Relaxed structures from a DFT study of interstitial Mo in Al5Mo (R-3c)

They can include metastable forms and reference structures, such as a clean host or a free molecule. Learned potentials proposed many of the starting structures, and made any amorphous part.

A periodic cell (Al160Mo33), relaxed in r2SCAN:
193
Lattice="9.8071 5.6621 8.7374 -9.8071 5.6621 8.7374 0 -11.3243 8.7374" pbc="T T T"
Al 0.774 -1.398 2.192
Al 0.505 1.368 2.191
Al -0.037 -2.84 4.314
Al -2.462 1.395 4.348
Al 2.434 1.355 4.276
Mo 2.416 -1.44 4.377
Al -0.044 -0.013 4.439
Mo -0.01 2.799 4.438
Al 1.651 0.018 6.548
Al 4.043 1.48 6.537
Al 6.483 2.8 6.549
Al -0.85 -7.026 6.554
Al 1.569 -5.691 6.554
Al -0.799 -4.242 6.564
Al 1.575 -2.774 6.552
Al -0.869 -1.451 6.559
Al 4.018 -1.458 6.57
Al -3.242 0.011 6.564
Al -0.858 1.459 6.575
Al -3.291 2.81 6.56
Al 1.615 2.789 6.56
Al -2.475 -4.205 8.678
Al 2.415 -4.221 8.668
Mo -0.028 -2.777 8.721
Mo 4.889 -2.809 8.731
Al -4.93 0.001 8.675
Al -0.01 0.011 8.676
Al 4.885 0.013 8.673
Mo 2.447 1.43 8.739
Mo 7.339 1.423 8.741
Al -7.393 4.226 8.665
Al 7.333 4.247 8.666
Al -2.446 4.275 8.677
Al 2.467 4.267 8.66
Mo 9.772 5.654 8.728
Al 0.005 -8.419 8.76
Mo -2.463 -7.056 8.755
Al -0.003 -5.599 8.791
Al -2.475 -1.389 8.793
Al 2.43 -1.399 8.797
Mo -2.471 1.433 8.752
Al -4.945 2.811 8.764
Al 0.001 2.839 8.801
Al 4.894 2.836 8.776
Mo -4.922 5.71 8.832
Mo 0.211 -6.966 10.947
Al 3.011 -5.684 10.895
Al -1.832 -5.551 10.944
Al -4.121 -4.165 10.935
Al 0.761 -4.23 10.908
Al 5.722 -4.2 10.915
Al 3.253 -2.905 10.912
Al -1.638 -2.832 10.924
Al -4.159 -1.414 10.926
Al 0.759 -1.427 10.921
Al 5.649 -1.413 10.92
Al -6.542 0.025 10.915
Al -1.609 0.048 10.913
Al 3.284 0.044 10.916
Al 8.165 0.041 10.922
Al -4.077 1.336 10.918
Al 0.848 1.37 10.921
Al 5.726 1.376 10.915
Al -6.631 2.749 10.925
Al -1.667 2.798 10.93
Al 3.235 2.828 10.92
Al 8.087 2.823 10.924
Al -4.073 4.086 10.876
Al 0.923 4.269 10.906
Al 5.71 4.284 10.917
Al -6.592 5.395 10.921
Al -1.393 5.527 10.916
Al 3.29 5.628 10.914
Al 8.105 5.589 10.917
Al -1.81 -8.489 10.951
Al 2.264 -8.168 11.067
Al -3.638 6.582 11.177
Al 4.846 -5.673 12.989
Al -7.401 -1.412 13.034
Al -2.471 -1.371 13.04
Al 2.448 -1.399 13.038
Al 7.334 -1.41 13.049
Al -0.001 2.854 13.043
Mo -2.487 4.315 13.046
Al 2.47 7.099 13.049
Mo -4.886 -8.467 13.102
Al -4.92 -5.628 13.075
Al -0.082 -5.57 13.094
Mo -2.521 -4.186 13.137
Mo 2.448 -4.188 13.137
Mo 7.339 -4.237 13.103
Mo -4.922 0.023 13.099
Mo -0.012 0.021 13.097
Mo 4.89 0.013 13.103
Mo 9.779 0.011 13.1
Al -4.941 2.816 13.055
Al 4.895 2.834 13.051
Mo 7.327 4.246 13.111
Mo 2.456 4.261 13.109
Al -2.437 -7.022 13.175
Al 2.336 -6.937 13.244
Al -4.936 -2.811 13.168
Al -0.017 -2.803 13.17
Al 4.883 -2.827 13.155
Al -7.399 1.406 13.172
Al -2.466 1.438 13.167
Al 2.445 1.428 13.162
Al 7.332 1.417 13.168
Al -4.977 5.623 13.207
Al 0.051 5.677 13.174
Al 4.899 5.669 13.161
Al -2.312 7.149 13.182
Al -3.169 -2.786 15.242
Al -5.803 -1.31 15.216
Al -0.762 -7.058 15.3
Al 4.136 -7.07 15.263
Al -5.665 -7.045 15.308
Al -3.33 -5.572 15.331
Al 1.581 -5.557 15.312
Al 6.496 -5.601 15.272
Al -5.788 -4.259 15.317
Al -0.867 -4.263 15.31
Al 4.062 -4.28 15.28
Al 8.951 -4.254 15.306
Al -8.159 -2.826 15.297
Al 1.675 -2.794 15.295
Al 6.568 -2.811 15.288
Al 4.051 -1.362 15.287
Al -0.838 -1.339 15.286
Al -3.323 -0.014 15.297
Al 1.603 -0.02 15.285
Al 6.502 -0.039 15.295
Al -5.705 1.438 15.289
Al -0.779 1.432 15.287
Al 4.123 1.424 15.29
Al -3.315 2.909 15.272
Al 1.593 2.889 15.285
Al 6.497 2.889 15.294
Al -0.869 4.219 15.273
Al 4.051 4.21 15.287
Al -3.231 5.686 15.287
Al 1.689 5.667 15.296
Al -0.809 7.138 15.334
Al 4.057 7.138 15.28
Al 1.609 8.46 15.285
Al -4.795 -2.653 17.193
Al 0.002 -2.808 17.418
Al 4.895 -2.809 17.411
Mo -7.3 -1.402 17.38
Al -2.471 1.435 17.411
Al 2.434 1.431 17.415
Al -0.021 5.653 17.421
Mo 0.03 -5.654 17.465
Mo 4.897 -5.651 17.465
Al -7.457 -4.253 17.549
Al 2.463 -4.223 17.535
Al 7.335 -4.248 17.514
Mo -2.419 -1.383 17.458
Mo 2.441 -1.392 17.475
Al -0.008 0.027 17.532
Al 4.889 0.022 17.526
Al -4.956 0.058 17.549
Mo -0.019 2.849 17.468
Mo 4.881 2.847 17.475
Al 2.428 4.25 17.526
Al -2.475 4.259 17.523
Mo 2.428 7.075 17.467
Al -0.029 8.5 17.535
Al -2.44 -4.218 17.579
Al -5.604 -3.626 19.281
Al -4.098 -1.468 19.609
Al 0.795 -4.213 19.656
Al 5.628 -4.242 19.653
Al -1.615 -2.767 19.682
Al 3.282 -2.761 19.662
Al 0.831 -1.43 19.66
Al 5.671 -1.411 19.654
Al -1.707 0.017 19.654
Al 3.202 0.028 19.663
Al 0.817 1.476 19.66
Al -1.638 2.797 19.655
Al 3.26 2.804 19.657
Al 0.732 4.251 19.655
Al 0.803 7.026 19.655
Mo -4.924 -2.858 21.772
Al -0.019 0.017 21.783
Mo 2.431 1.431 21.846
Mo 0.025 -2.808 21.851
Al -2.49 -1.389 21.886
Al 2.456 -1.391 21.905
Al -0.031 2.84 21.909
Al -0.79 -1.399 24.017
Al 1.581 0.051 24.023

A periodic cell (Al160Mo33), relaxed in r2SCAN:
193
Lattice="9.8071 5.6621 8.7374 -9.8071 5.6621 8.7374 0 -11.3243 8.7374" pbc="T T T"
Al 0.82 1.367 2.192
Al -1.53 -0.129 2.252
Al 0.005 -2.863 4.322
Al 2.468 1.404 4.325
Mo -2.452 -1.417 4.368
Al -2.472 1.367 4.352
Mo 0.034 2.802 4.423
Al 0.021 -0.032 4.465
Al -0.635 -7.113 6.336
Al -3.237 0.023 6.548
Al -0.818 -4.384 6.577
Al 1.587 -2.818 6.556
Al -0.871 -1.524 6.562
Al 4.059 -1.47 6.561
Al 1.689 -0.012 6.562
Al -0.846 1.441 6.565
Al 4.068 1.452 6.56
Al -3.299 2.783 6.568
Al 1.616 2.778 6.564
Al -5.677 4.245 6.578
Al -0.776 4.234 6.554
Al 4.129 4.225 6.553
Mo -1.934 -6.243 8.227
Al -0.092 -8.44 8.675
Al 2.555 -4.2 8.678
Al -2.574 -3.91 8.696
Al -4.919 0.006 8.676
Al 0.005 -0.012 8.67
Al 4.906 0.001 8.674
Mo -7.355 1.415 8.736
Mo -2.454 1.418 8.748
Mo 2.452 1.415 8.736
Al 7.368 4.149 8.672
Al -7.345 4.24 8.684
Al -2.458 4.242 8.683
Al 2.455 4.246 8.671
Mo -9.759 5.615 8.741
Mo -0.015 5.657 8.729
Mo 0.003 -2.835 8.754
Al 2.449 -1.417 8.802
Al -2.463 -1.32 8.801
Al -4.901 2.827 8.804
Al -0.002 2.828 8.799
Al 4.899 2.842 8.803
Mo -4.898 5.661 8.751
Al 0.369 -5.599 8.874
Al -1.716 -5.712 10.808
Al 0.864 -7.171 10.947
Al 3.208 -5.662 10.922
Al -4.096 -4.201 10.94
Al 5.752 -4.189 10.939
Al 3.32 -2.853 10.949
Al -4.143 -1.413 10.925
Al 0.775 -1.396 10.92
Al 5.68 -1.405 10.919
Al -6.515 0.036 10.918
Al -1.607 0.055 10.935
Al 3.288 0.051 10.908
Al -8.949 1.374 10.907
Al -4.059 1.369 10.925
Al 0.836 1.377 10.913
Al 5.75 1.388 10.908
Al -6.569 2.824 10.923
Al -1.686 2.834 10.923
Al 3.215 2.841 10.911
Al 8.142 2.806 10.925
Al -8.937 4.251 10.936
Al -4.058 4.286 10.927
Al 0.846 4.299 10.912
Al 5.775 4.353 10.911
Al -6.504 5.607 10.927
Al -1.619 5.612 10.918
Al 3.317 5.647 10.917
Al -4.13 7.065 10.93
Al 0.731 7.073 10.934
Al 0.869 -4.139 10.977
Al -1.588 -2.842 10.957
Al -1.493 -8.614 11.082
Al -4.267 -7.045 11.137
Al -0.025 -5.679 13.005
Al 4.901 -5.666 13.024
Al -7.331 -1.429 13.023
Al -2.454 -1.417 13.05
Al 2.45 -1.406 13.047
Al 7.364 -1.392 13.048
Mo -9.742 0.011 13.037
Mo 4.87 0.028 13.05
Al -4.893 2.833 13.05
Al -0.002 2.836 13.039
Al 4.883 2.861 13.007
Al -2.451 7.074 13.046
Al -4.961 -5.621 13.13
Mo -2.458 -4.279 13.073
Mo -7.355 -4.248 13.105
Mo 2.452 -4.248 13.105
Mo 7.362 -4.217 13.137
Mo -4.889 -0.004 13.102
Mo -0.001 0.006 13.105
Al -7.333 1.429 13.143
Al 2.436 1.425 13.148
Al 7.376 1.462 13.121
Mo -7.344 4.233 13.121
Mo -2.451 4.246 13.105
Mo 2.44 4.258 13.09
Al 2.43 7.062 13.067
Mo -4.902 8.485 13.106
Mo -0.014 8.495 13.109
Al -2.459 -7.103 13.163
Al 2.454 -7.089 13.163
Al -4.897 -2.834 13.164
Al 0.003 -2.829 13.187
Al 4.929 -2.816 13.206
Al -2.452 1.417 13.165
Al -4.901 5.655 13.171
Al -0.01 5.658 13.16
Al 4.899 5.692 13.151
Mo 4.838 8.48 13.173
Al 6.397 0.119 15.128
Al 4.034 -4.356 15.233
Al -8.076 -0.034 15.245
Al 6.434 2.958 15.221
Al 6.492 -5.653 15.254
Al -8.184 -5.618 15.299
Al -3.296 -5.628 15.292
Al 1.584 -5.642 15.261
Al -5.744 -4.275 15.318
Al -0.848 -4.306 15.271
Al -8.082 -2.843 15.294
Al -3.202 -2.843 15.279
Al 1.696 -2.833 15.288
Al -5.69 -1.383 15.288
Al -0.836 -1.37 15.289
Al 4.04 -1.324 15.264
Al -3.275 -0.044 15.287
Al 1.593 -0.03 15.281
Al -5.634 1.418 15.277
Al -0.773 1.426 15.28
Al 4.084 1.462 15.281
Al -3.284 2.879 15.292
Al 1.601 2.884 15.284
Al -0.845 4.205 15.283
Al 4.034 4.24 15.274
Al -3.217 5.657 15.287
Al 1.666 5.667 15.287
Al -0.844 7.122 15.285
Al 4.046 7.117 15.304
Al -3.297 8.437 15.275
Al 1.612 8.455 15.292
Al -0.76 9.904 15.286
Al 6.62 -2.783 15.402
Al 4.535 -2.896 17.337
Al -4.877 -2.839 17.424
Al -0.029 -2.829 17.41
Al -2.45 1.419 17.419
Al 2.455 1.409 17.411
Al -0.002 5.664 17.407
Mo 4.901 -5.66 17.456
Al 7.478 -4.586 17.515
Al -2.453 -4.252 17.529
Al 2.349 -4.295 17.532
Al -7.358 -4.242 17.537
Mo -7.273 -1.438 17.467
Mo -2.451 -1.417 17.474
Mo 2.37 -1.395 17.481
Al 4.996 -0.055 17.535
Al -4.874 -0.004 17.538
Al -0.026 0.006 17.524
Mo -4.888 2.834 17.481
Mo -0.005 2.83 17.459
Mo 4.856 2.876 17.47
Al -2.446 4.249 17.528
Al 2.442 4.251 17.526
Mo -2.45 7.074 17.462
Al 0.016 8.485 17.534
Mo 6.838 -2.252 17.983
Al 5.721 -4.111 19.633
Al 0.841 1.442 19.63
Al 3.281 2.785 19.648
Al 0.774 4.246 19.632
Al -1.604 5.708 19.642
Al -6.496 -2.803 19.667
Al -1.628 -2.789 19.66
Al 3.173 -2.799 19.703
Al -4.067 -1.463 19.659
Al 0.787 -1.45 19.66
Al -1.701 0.01 19.669
Al 3.179 0.009 19.654
Al -1.607 2.795 19.656
Al -0.005 0.001 21.784
Al 0.058 2.788 21.818
Al -2.449 -1.416 21.898
Al 2.428 -1.404 21.924
Al -0.808 1.369 24.008

A periodic cell (Al160Mo33), relaxed in r2SCAN:
193
Lattice="9.8071 5.6621 8.7374 -9.8071 5.6621 8.7374 0 -11.3243 8.7374" pbc="T T T"
Mo 0.04 -0.014 0.07
Al -1.576 -0.035 2.234
Al 1.046 0.191 2.56
Al -0.024 -2.845 4.264
Al -2.469 1.472 4.294
Al 2.515 1.482 4.293
Mo -4.909 2.836 4.375
Mo -0.033 2.773 4.464
Al -0.201 -0.023 4.649
Al 1.597 -5.718 6.543
Al -0.771 -4.229 6.533
Al 1.593 -2.752 6.512
Al 4.037 -1.465 6.534
Al -3.223 0.022 6.546
Al 1.685 0.034 6.526
Al 1.63 2.805 6.546
Al -0.899 -1.497 6.6
Al -5.758 1.476 6.57
Al -0.861 1.521 6.626
Al 4.075 1.47 6.557
Al -3.29 2.81 6.554
Al 6.517 2.798 6.564
Al -0.057 -8.341 8.598
Al -7.278 4.273 8.636
Al -0.032 -5.563 8.749
Al -2.461 -4.235 8.673
Al 2.403 -4.25 8.668
Mo 4.879 -2.851 8.741
Mo -4.909 -2.828 8.746
Mo -0.011 -2.759 8.705
Al -4.91 0.006 8.676
Al 0.005 0.02 8.675
Al 4.887 -0.009 8.675
Mo -2.456 1.425 8.744
Mo 2.456 1.423 8.734
Mo 7.33 1.387 8.73
Al -2.415 4.261 8.671
Al 2.466 4.26 8.671
Al 7.358 4.275 8.694
Mo 4.91 5.663 8.74
Al -2.474 -1.394 8.803
Al 2.437 -1.402 8.768
Mo -7.391 1.462 8.797
Al -4.865 2.838 8.788
Al 4.904 2.838 8.797
Al 0.026 2.855 8.809
Al -8.779 3.592 10.666
Al 1.044 -8.894 10.776
Al -1.48 -8.299 10.948
Al -4.008 -7.118 10.931
Mo 1.029 -6.514 10.896
Al -1.615 -5.623 10.936
Al 3.359 -5.527 10.892
Al -4.041 -4.219 10.922
Al 0.827 -4.038 10.898
Al -1.626 -2.846 10.919
Al 3.297 -2.804 10.927
Al -4.133 -1.432 10.93
Al 0.77 -1.363 10.908
Al 5.66 -1.41 10.918
Al -6.486 -0.006 10.913
Al -1.592 0.046 10.917
Al 8.162 0.018 10.925
Al 3.285 0.055 10.917
Al -4.016 1.349 10.925
Al 0.852 1.392 10.923
Al 5.733 1.378 10.921
Al -1.647 2.829 10.928
Al 3.224 2.843 10.92
Al 8.113 2.828 10.898
Al -3.962 4.268 10.918
Al 0.863 4.305 10.925
Al 5.748 4.3 10.927
Al -6.273 5.557 10.923
Al -1.576 5.631 10.925
Al 3.307 5.63 10.926
Al 5.687 7.082 10.928
Al -6.399 2.722 10.967
Al -4.9 -5.653 13.046
Al -7.356 -1.431 13.041
Al 7.336 -1.432 13.045
Al 4.891 2.834 13.049
Mo -7.381 4.268 13.011
Al -2.437 7.089 13.046
Al 2.391 -7.063 13.083
Al 4.921 -5.663 13.066
Al -0.047 -5.646 13.052
Mo 7.356 -4.253 13.116
Mo -2.478 -4.213 13.122
Mo 2.445 -4.245 13.088
Al -2.456 -1.4 13.05
Al 2.447 -1.41 13.054
Mo -4.902 0.008 13.091
Mo 0.004 0.01 13.106
Mo 4.895 0.003 13.105
Mo 9.791 -0.039 13.115
Al -4.858 2.839 13.079
Al 0.016 2.836 13.054
Mo -2.431 4.248 13.114
Mo 7.317 4.216 13.123
Mo 2.452 4.254 13.113
Al 2.459 7.087 13.057
Al -2.449 -7.051 13.175
Al -4.902 -2.835 13.167
Al -0.018 -2.808 13.165
Al 4.896 -2.83 13.169
Al -7.376 1.407 13.166
Al -2.432 1.421 13.168
Al 2.454 1.421 13.165
Al 7.34 1.408 13.162
Al -4.86 5.667 13.178
Al 0.025 5.658 13.159
Al 4.902 5.67 13.169
Al -0.867 7.083 15.246
Al -5.644 -7.058 15.273
Al -0.753 -7.053 15.289
Al 4.119 -7.066 15.274
Al -8.2 -5.611 15.306
Al -3.282 -5.6 15.291
Al 1.612 -5.626 15.289
Al 6.513 -5.613 15.308
Al -5.737 -4.269 15.295
Al -0.824 -4.278 15.279
Al 4.061 -4.281 15.292
Al 8.965 -4.304 15.317
Al -8.12 -2.853 15.283
Al -3.206 -2.822 15.284
Al 1.693 -2.837 15.286
Al 6.586 -2.845 15.301
Al -5.732 -1.377 15.268
Al -0.84 -1.369 15.286
Al 4.064 -1.376 15.293
Al 8.933 -1.334 15.268
Al -3.286 -0.036 15.279
Al 1.615 -0.046 15.29
Al 6.492 -0.034 15.285
Al -5.685 1.407 15.283
Al -0.761 1.409 15.293
Al 4.126 1.415 15.296
Al -3.3 2.869 15.3
Al 1.612 2.878 15.296
Al 6.489 2.87 15.294
Al -0.842 4.184 15.284
Al 4.06 4.204 15.293
Al -3.221 5.65 15.295
Al 1.691 5.675 15.308
Al 1.602 8.454 15.293
Al -4.864 -2.818 17.404
Al 0.017 -2.828 17.413
Al 4.917 -2.829 17.425
Mo -7.315 -1.441 17.405
Mo 7.313 -1.4 17.443
Al -2.449 1.405 17.419
Al 2.451 1.409 17.418
Al -0.031 5.608 17.406
Al -0.125 8.39 17.398
Mo -4.858 -5.662 17.467
Mo 0.011 -5.65 17.48
Al -2.419 -4.237 17.529
Al 2.465 -4.243 17.531
Mo -2.431 -1.409 17.469
Mo 2.454 -1.415 17.477
Al -4.874 -0.02 17.496
Al 0.008 -0.009 17.529
Al 4.898 -0.007 17.542
Mo -0.007 2.817 17.472
Al -2.473 4.224 17.531
Al 2.439 4.241 17.537
Al -7.287 -4.279 17.567
Al 7.4 -4.221 17.592
Al -4.073 -4.218 19.651
Al 0.792 -4.238 19.658
Al -1.578 -2.779 19.656
Al 3.31 -2.786 19.66
Al -6.334 -2.603 19.652
Al 0.856 -1.458 19.665
Al -3.983 -1.412 19.664
Al -1.655 0.01 19.663
Al 3.23 -0.009 19.664
Al 0.844 1.426 19.66
Al -4.037 1.48 19.665
Al -1.609 2.778 19.666
Al 3.299 2.764 19.659
Al 0.752 4.148 19.674
Al 0.82 6.782 19.664
Mo 0.008 -2.831 21.84
Al 0.008 -0.007 21.804
Mo 2.448 1.409 21.841
Mo -4.872 -2.822 21.852
Al -2.434 -1.414 21.914
Al 2.457 -1.411 21.908
Al -0.019 2.81 21.92
Al -0.757 -1.401 24.031

A periodic cell (Al160Mo33), relaxed in r2SCAN:
193
Lattice="9.8071 5.6621 8.7374 -9.8071 5.6621 8.7374 0 -11.3243 8.7374" pbc="T T T"
Al 0.819 1.341 2.193
Al -0.018 -2.837 4.334
Al -2.509 1.377 4.34
Al 2.445 1.416 4.321
Mo 2.433 -1.417 4.378
Al -0.025 -0.01 4.439
Mo 4.904 2.824 4.379
Al -0.882 1.499 6.546
Al 1.561 2.788 6.53
Al -0.755 -4.272 6.574
Al 1.582 -2.785 6.573
Al -0.877 -1.48 6.585
Al 4.051 -1.457 6.552
Al -3.24 0.013 6.579
Al 1.659 -0.004 6.56
Al 4.04 1.453 6.557
Al -3.33 2.76 6.608
Al 6.503 2.773 6.555
Al 4.122 4.231 6.559
Al -2.688 -4.214 8.401
Al 0.003 -8.527 8.672
Mo -2.436 -7.115 8.745
Al 2.475 -4.253 8.673
Al -4.927 0.008 8.687
Al -0.036 0.01 8.681
Al 4.909 -0.002 8.675
Mo -2.476 1.439 8.75
Mo 2.43 1.415 8.734
Mo 7.346 1.406 8.741
Al -7.366 4.245 8.679
Al 2.432 4.235 8.677
Al 7.34 4.207 8.676
Al -2.477 4.266 8.705
Mo 4.887 5.635 8.731
Al 0.047 -5.753 8.813
Mo -0.034 -2.851 8.817
Al -2.484 -1.399 8.835
Al 2.48 -1.422 8.768
Al -4.922 2.849 8.794
Al -0.032 2.848 8.774
Al 4.885 2.815 8.794
Mo -4.921 5.672 8.755
Mo -0.005 5.668 8.755
Mo 9.792 5.658 8.751
Al -1.446 -4.41 10.45
Al -1.643 -8.887 10.838
Al -4.044 -4.169 10.85
Al 1.019 -7.219 10.912
Al 3.277 -5.682 10.927
Al 1.031 -4.155 10.936
Al 3.367 -2.862 10.928
Al -4.145 -1.401 10.941
Al 5.69 -1.414 10.921
Al 0.942 -1.314 10.878
Al -6.532 0.039 10.924
Al 8.194 0.03 10.928
Al 3.325 0.065 10.917
Al -1.648 0.282 10.929
Al -4.112 1.399 10.925
Al 0.848 1.419 10.921
Al 5.75 1.366 10.927
Al -6.607 2.828 10.929
Al 3.203 2.84 10.913
Al 8.114 2.785 10.939
Al -1.708 2.921 10.915
Al -8.968 4.258 10.927
Al -4.078 4.298 10.928
Al 0.827 4.295 10.924
Al 5.721 4.267 10.922
Al 8.186 5.501 10.924
Al -6.517 5.609 10.928
Al -1.618 5.647 10.93
Al 3.265 5.615 10.922
Al 5.616 7.033 10.903
Al -4.119 7.068 10.93
Al 0.769 7.078 10.924
Al -3.976 -7.145 10.984
Al -1.431 -2.183 11.192
Al -1.465 -6.564 11.262
Mo -0.02 -8.471 13.015
Al -4.87 -5.643 13.029
Mo -2.418 -4.186 12.983
Al -7.362 -1.419 13.046
Al 7.371 -1.445 13.043
Al -0.023 2.829 13.046
Al 4.866 2.814 13.037
Al 2.436 7.07 13.049
Al 4.923 -5.672 13.051
Al 0.044 -5.623 13.085
Mo -7.343 -4.261 13.105
Mo 2.478 -4.255 13.114
Al -4.912 -2.839 13.15
Al 2.483 -1.424 13.056
Mo -4.939 0.023 13.121
Mo -0.039 -0.048 13.053
Mo 4.895 -0.011 13.104
Mo 9.796 -0.005 13.114
Al -4.932 2.847 13.055
Mo 2.429 4.235 13.108
Mo 7.339 4.239 13.113
Mo -2.469 4.256 13.119
Al -2.454 7.079 13.056
Mo 4.851 8.446 13.09
Mo -0.003 8.489 13.111
Al 2.482 -7.087 13.172
Al 0.07 -2.844 13.22
Al 4.927 -2.849 13.172
Al -2.584 -1.311 13.191
Al -7.379 1.421 13.17
Al 2.435 1.406 13.169
Al 7.34 1.401 13.177
Al -2.493 1.465 13.185
Al 4.87 5.636 13.173
Al -4.916 5.669 13.173
Al -0.008 5.664 13.17
Mo -2.555 -7.15 13.396
Al 6.491 -0.154 15.233
Al 6.436 2.964 15.226
Al -5.645 -7.071 15.284
Al -0.788 -7.057 15.298
Al 6.502 -5.661 15.269
Al -3.306 -5.606 15.3
Al 1.598 -5.63 15.304
Al -5.745 -4.295 15.293
Al -0.871 -4.303 15.29
Al 4.062 -4.308 15.296
Al -3.219 -2.859 15.279
Al 1.701 -2.853 15.314
Al 6.6 -2.87 15.294
Al -8.112 -2.844 15.286
Al -5.741 -1.381 15.289
Al -0.855 -1.38 15.297
Al 4.047 -1.399 15.291
Al 8.966 -1.39 15.296
Al -8.193 -0.059 15.289
Al 1.591 -0.062 15.276
Al -3.324 -0.005 15.339
Al -5.683 1.425 15.294
Al -0.768 1.401 15.28
Al 4.142 1.39 15.298
Al -3.304 2.888 15.304
Al 1.598 2.866 15.293
Al -0.846 4.196 15.291
Al 4.012 4.218 15.296
Al -3.223 5.665 15.293
Al 1.657 5.661 15.293
Al -0.847 7.12 15.297
Al 4.047 7.125 15.29
Al 1.61 8.452 15.292
Al -0.766 9.901 15.296
Al -4.892 -2.835 17.414
Al -0.001 -2.841 17.422
Al 4.91 -2.844 17.427
Al -2.436 1.417 17.427
Al 2.448 1.399 17.413
Al -0.009 5.657 17.423
Al -7.344 -4.254 17.524
Al -2.456 -4.256 17.519
Al 2.446 -4.261 17.536
Al 7.293 -4.33 17.46
Mo -7.335 -1.425 17.467
Mo -2.453 -1.429 17.479
Mo 2.443 -1.426 17.467
Al -4.894 -0.012 17.537
Al 0 -0.012 17.525
Mo -4.895 2.829 17.475
Mo -0.006 2.818 17.475
Mo 4.851 2.856 17.454
Al -2.447 4.24 17.536
Al 2.428 4.243 17.537
Mo 2.439 7.079 17.476
Al -0.008 8.487 17.538
Al 4.885 -0.069 17.557
Al 3.292 -2.78 19.649
Al -6.453 -2.832 19.651
Al -1.601 -2.798 19.657
Al -4.042 -1.473 19.663
Al 0.844 -1.463 19.656
Al -1.672 -0.014 19.659
Al 3.236 -0.019 19.661
Al -4.036 1.449 19.657
Al 0.849 1.443 19.661
Al -1.597 2.77 19.66
Al 3.284 2.781 19.654
Al 0.758 4.239 19.663
Al 0.829 7.023 19.666
Al 0.007 -0.012 21.786
Mo -2.445 1.398 21.839
Al -2.439 -1.432 21.899
Al 2.45 -1.421 21.901
Al 0.009 2.816 21.904
Al 1.61 0.033 24.032
Al -0.843 1.352 24.022
